Relaxed structures: Fm-3m Xe(110) on Cmcm KCuO2(110)

5 cells of Xe(110) on 4 of KCuO2(110), with [001] along [1-10]; the film is strained by +1.0% and −0.1% in the plane and −0.1% along its normal. The learned potential PET-MAD placed the film on the substrate, for up to three pairs of terminations. DFT then relaxed up to 6 Å on each side of the interface, with the rest of the substrate held and the rest of the film rigid, and the same atoms of each slab alone.

The interface (Cu48K48O96Xe45), relaxed in r2SCAN+rVV10:
237
Lattice="0 6.1815 0 -21.6253 0 0 0 0 56" pbc="T T F"
K -17.569 0.856 6.611
K -12.163 0.856 6.611
K -6.756 0.856 6.611
K -1.35 0.856 6.611
O -21.607 5.05 7.501
O -16.2 5.05 7.501
O -10.794 5.05 7.501
O -5.388 5.05 7.501
O -18.934 5.05 7.505
O -13.528 5.05 7.505
O -8.122 5.05 7.505
O -2.715 5.05 7.505
Cu -20.27 3.853 7.746
Cu -14.864 3.853 7.746
Cu -9.458 3.853 7.746
Cu -4.052 3.853 7.746
Cu -17.568 3.885 7.75
Cu -12.162 3.885 7.75
Cu -6.755 3.885 7.75
Cu -1.349 3.885 7.75
O -18.907 2.685 8.039
O -16.23 2.684 8.034
O -13.501 2.685 8.039
O -10.824 2.684 8.034
O -8.094 2.685 8.039
O -5.417 2.684 8.034
O -2.688 2.685 8.039
O -0.011 2.684 8.034
K -20.273 0.643 9.058
K -14.867 0.643 9.058
K -9.461 0.643 9.058
K -4.054 0.643 9.058
K -17.57 2.689 10.624
K -12.163 2.689 10.624
K -6.757 2.689 10.624
K -1.351 2.689 10.624
O -21.6 0.595 11.48
O -18.948 0.595 11.48
O -16.193 0.595 11.48
O -13.541 0.595 11.48
O -10.787 0.595 11.48
O -8.135 0.595 11.48
O -5.381 0.595 11.48
O -2.729 0.595 11.48
Cu -20.274 5.602 11.916
Cu -14.867 5.602 11.916
Cu -9.461 5.602 11.916
Cu -4.055 5.602 11.916
Cu -17.57 5.657 11.895
Cu -12.164 5.657 11.895
Cu -6.758 5.657 11.895
Cu -1.352 5.657 11.895
O -18.897 4.483 12.331
O -16.244 4.483 12.331
O -13.49 4.483 12.331
O -10.838 4.483 12.331
O -8.084 4.483 12.331
O -5.432 4.483 12.331
O -2.678 4.483 12.331
O -0.025 4.483 12.331
K -20.274 2.365 13.117
K -14.867 2.365 13.117
K -9.461 2.365 13.117
K -4.055 2.365 13.117
K -17.57 4.209 14.727
K -12.164 4.209 14.727
K -6.758 4.209 14.727
K -1.352 4.209 14.727
O -21.6 2.091 15.512
O -18.948 2.091 15.512
O -16.193 2.091 15.512
O -13.541 2.091 15.512
O -10.787 2.091 15.512
O -8.135 2.091 15.512
O -5.381 2.091 15.512
O -2.729 2.091 15.512
Cu -20.274 0.916 15.948
Cu -14.867 0.916 15.948
Cu -9.461 0.916 15.948
Cu -4.055 0.916 15.948
Cu -17.57 0.972 15.927
Cu -12.164 0.972 15.927
Cu -6.758 0.972 15.927
Cu -1.352 0.972 15.927
O -18.897 5.979 16.363
O -16.244 5.979 16.363
O -13.49 5.979 16.363
O -10.838 5.979 16.363
O -8.084 5.979 16.363
O -5.432 5.979 16.363
O -2.678 5.979 16.363
O -0.025 5.979 16.363
K -20.274 3.862 17.149
K -14.867 3.862 17.149
K -9.461 3.862 17.149
K -4.055 3.862 17.149
K -17.57 5.705 18.759
K -12.164 5.705 18.759
K -6.758 5.705 18.759
K -1.352 5.705 18.759
O -21.6 3.588 19.545
O -18.948 3.588 19.545
O -16.193 3.588 19.545
O -13.541 3.588 19.545
O -10.787 3.588 19.545
O -8.135 3.588 19.545
O -5.381 3.588 19.545
O -2.729 3.588 19.545
Cu -20.274 2.413 19.98
Cu -14.867 2.413 19.98
Cu -9.461 2.413 19.98
Cu -4.055 2.413 19.98
Cu -17.57 2.468 19.96
Cu -12.164 2.468 19.96
Cu -6.758 2.468 19.96
Cu -1.352 2.468 19.96
O -18.897 1.294 20.396
O -16.244 1.294 20.396
O -13.49 1.294 20.396
O -10.838 1.294 20.396
O -8.084 1.294 20.396
O -5.432 1.294 20.396
O -2.678 1.294 20.396
O -0.025 1.294 20.396
K -20.274 5.358 21.181
K -14.867 5.358 21.181
K -9.461 5.358 21.181
K -4.055 5.358 21.181
K -17.57 1.02 22.791
K -12.164 1.02 22.791
K -6.758 1.02 22.791
K -1.352 1.02 22.791
O -21.6 5.084 23.577
O -18.948 5.084 23.577
O -16.193 5.084 23.577
O -13.541 5.084 23.577
O -10.787 5.084 23.577
O -8.135 5.084 23.577
O -5.381 5.084 23.577
O -2.729 5.084 23.577
Cu -20.274 3.909 24.013
Cu -14.867 3.909 24.013
Cu -9.461 3.909 24.013
Cu -4.055 3.909 24.013
Cu -17.57 3.965 23.992
Cu -12.164 3.965 23.992
Cu -6.758 3.965 23.992
Cu -1.352 3.965 23.992
O -18.897 2.799 24.426
O -16.244 2.799 24.427
O -13.491 2.799 24.426
O -10.837 2.799 24.427
O -8.085 2.799 24.427
O -5.431 2.799 24.426
O -2.678 2.799 24.427
O -0.025 2.799 24.427
K -20.274 0.705 25.282
K -14.867 0.705 25.279
K -9.461 0.704 25.28
K -4.054 0.705 25.282
K -17.575 2.713 26.86
K -12.165 2.712 26.862
K -6.757 2.712 26.861
K -1.353 2.717 26.864
O -21.608 0.681 27.848
O -18.944 0.679 27.847
O -16.202 0.675 27.838
O -13.537 0.674 27.845
O -10.796 0.674 27.848
O -8.131 0.674 27.842
O -5.389 0.677 27.848
O -2.725 0.68 27.85
Cu -20.277 5.656 28.134
Cu -17.573 5.688 28.125
Cu -14.871 5.651 28.127
Cu -12.167 5.686 28.135
Cu -9.463 5.651 28.132
Cu -6.759 5.687 28.13
Cu -4.055 5.655 28.134
Cu -1.354 5.692 28.132
O -18.913 4.49 28.382
O -16.237 4.49 28.394
O -13.506 4.486 28.386
O -10.829 4.489 28.399
O -8.096 4.49 28.399
O -5.419 4.488 28.38
O -2.691 4.494 28.4
O -0.015 4.494 28.396
K -20.276 2.513 29.301
K -14.876 2.509 29.284
K -9.459 2.509 29.283
K -4.054 2.513 29.299
Xe -18.377 5.748 31.776
Xe -14.058 5.705 31.815
Xe -9.809 5.698 31.825
Xe -5.496 5.706 31.788
Xe -1.121 5.681 31.771
Xe -20.587 2.637 33.875
Xe -7.624 2.611 33.942
Xe -3.296 2.572 33.921
Xe -16.254 2.617 33.959
Xe -11.936 2.613 33.977
Xe -18.442 5.713 36.132
Xe -14.107 5.697 36.169
Xe -9.793 5.692 36.192
Xe -5.46 5.696 36.169
Xe -1.113 5.683 36.16
Xe -20.602 2.604 38.315
Xe -16.277 2.604 38.315
Xe -11.952 2.604 38.315
Xe -7.627 2.604 38.315
Xe -3.302 2.604 38.315
Xe -18.439 5.695 40.476
Xe -14.114 5.695 40.476
Xe -9.789 5.695 40.476
Xe -5.464 5.695 40.476
Xe -1.139 5.695 40.476
Xe -20.602 2.604 42.638
Xe -16.277 2.604 42.638
Xe -11.952 2.604 42.638
Xe -7.627 2.604 42.638
Xe -3.302 2.604 42.638
Xe -18.458 5.694 44.845
Xe -14.133 5.694 44.845
Xe -9.808 5.694 44.845
Xe -5.483 5.694 44.845
Xe -1.158 5.694 44.845
Xe -20.627 2.599 47.04
Xe -16.302 2.599 47.04
Xe -11.977 2.599 47.04
Xe -7.652 2.599 47.04
Xe -3.327 2.599 47.04
Xe -18.456 5.693 49.285
Xe -14.131 5.693 49.285
Xe -9.806 5.693 49.285
Xe -5.481 5.693 49.285
Xe -1.156 5.693 49.285

The strained slab of Fm-3m Xe(110) alone (Xe45), relaxed in r2SCAN+rVV10:
45
Lattice="0 6.1815 0 -21.6253 0 0 0 0 30.72" pbc="T T F"
Xe -18.438 5.692 6.562
Xe -14.112 5.682 6.563
Xe -9.795 5.702 6.55
Xe -5.471 5.691 6.578
Xe -1.144 5.697 6.554
Xe -20.604 2.6 8.797
Xe -16.28 2.603 8.812
Xe -11.965 2.599 8.795
Xe -7.645 2.597 8.797
Xe -3.305 2.599 8.8
Xe -18.436 5.694 10.993
Xe -14.111 5.697 10.999
Xe -9.793 5.684 10.987
Xe -5.464 5.692 10.986
Xe -1.136 5.69 10.993
Xe -20.594 2.602 13.199
Xe -16.269 2.602 13.199
Xe -11.944 2.602 13.199
Xe -7.619 2.602 13.199
Xe -3.294 2.602 13.199
Xe -18.432 5.692 15.36
Xe -14.107 5.692 15.36
Xe -9.782 5.692 15.36
Xe -5.457 5.692 15.36
Xe -1.132 5.692 15.36
Xe -20.594 2.602 17.522
Xe -16.269 2.602 17.522
Xe -11.944 2.602 17.522
Xe -7.619 2.602 17.522
Xe -3.294 2.602 17.522
Xe -18.45 5.691 19.73
Xe -14.125 5.691 19.73
Xe -9.8 5.691 19.73
Xe -5.475 5.691 19.73
Xe -1.15 5.691 19.73
Xe -20.62 2.597 21.924
Xe -16.295 2.597 21.924
Xe -11.97 2.597 21.924
Xe -7.644 2.597 21.924
Xe -3.32 2.597 21.924
Xe -18.449 5.691 24.17
Xe -14.123 5.691 24.17
Xe -9.799 5.691 24.17
Xe -5.473 5.691 24.17
Xe -1.148 5.691 24.17
